GaAt3 (C2/m)

GaAt3 was derived from InAt3 (C2/m; itself a constructed crystal) by replacing In by Ga.

How was it computed?
r2SCAN+D3(BJ): meta-GGA DFT (our DFT code), gave the structure
HSE06+D3(BJ): hybrid DFT (our DFT code), relaxed for itself
rVV10: plane-wave DFT (our DFT code), relaxed for itself

Computing times, on virtual CPUs of a shared AMD EPYC server
Method | k-points | One run
r2SCAN+D3(BJ) (our DFT code) | 6×6×5 | 1.8 min on 2 CPUs
rVV10 (our DFT code) | 6×6×5 | 1.8 min on 2 CPUs
HSE06+D3(BJ) (our DFT code) | 2×2×2 | 69 s on 2 CPUs
One run is the wall time to compute the 8-atom cell from scratch, at fixed geometry with those k-points, plus any analysis of its bands, orbitals and charges, which differs between methods. Semilocal runs correct the energies, forces and stresses of HSE06+D3(BJ) (our DFT code) for a coarse k-mesh, and a single run's time leaves them out.

Spin-orbit coupling splits the 6p bands of At by 2 eV or more, so the gaps, masses and densities of states of a method without it are rough. HSE06+D3(BJ) (our DFT code): In tests on layered crystals, this functional made a layer's own lattice about 1% too small, and put the layers about 3% too close. The HSE06+D3(BJ) k-mesh is coarse, which can put its gap about 0.05 eV off.

What does the calculation predict?
Property | Method and value
Band gap (eV) | r2SCAN+D3(BJ) gives 0.81, HSE06+D3(BJ) gives 1.04, rVV10 gives 0.14
Formation energy (eV/atom) | r2SCAN+D3(BJ) gives −0.551, HSE06+D3(BJ) gives −0.583, rVV10 gives −0.392
Volume per atom (Å³) | r2SCAN+D3(BJ) gives 39.36, HSE06+D3(BJ) gives 36.48, rVV10 gives 39.73
Bulk modulus (GPa) | HSE06+D3(BJ) gives 19

In r2SCAN+D3(BJ) the gap is indirect; the valence edge is mainly At p; the conduction edge is mainly At p and Ga s. BEEF-vdW in the program VASP disagrees on the volume per atom, giving 45.18 Å³.

What is known of its stability?
At 0 K, r2SCAN+D3(BJ) finds no imaginary vibration at the zone centre.

Where are the atoms?
The crystal is monoclinic (C2/m). Its primitive cell in extended XYZ format, in Å:
8
Lattice="3.6063 -6.2548 0.0176 3.6063 6.2548 0.0176 -2.3051 0 6.9686" pbc="T T T"
Ga 3.606 -4.165 0.018
Ga 3.606 4.165 0.018
At 1.069 0 1.705
At 3.838 0 5.299
At 4.857 -2.177 1.7
At 0.05 2.177 5.304
At 0.05 -2.177 5.304
At 4.857 2.177 1.7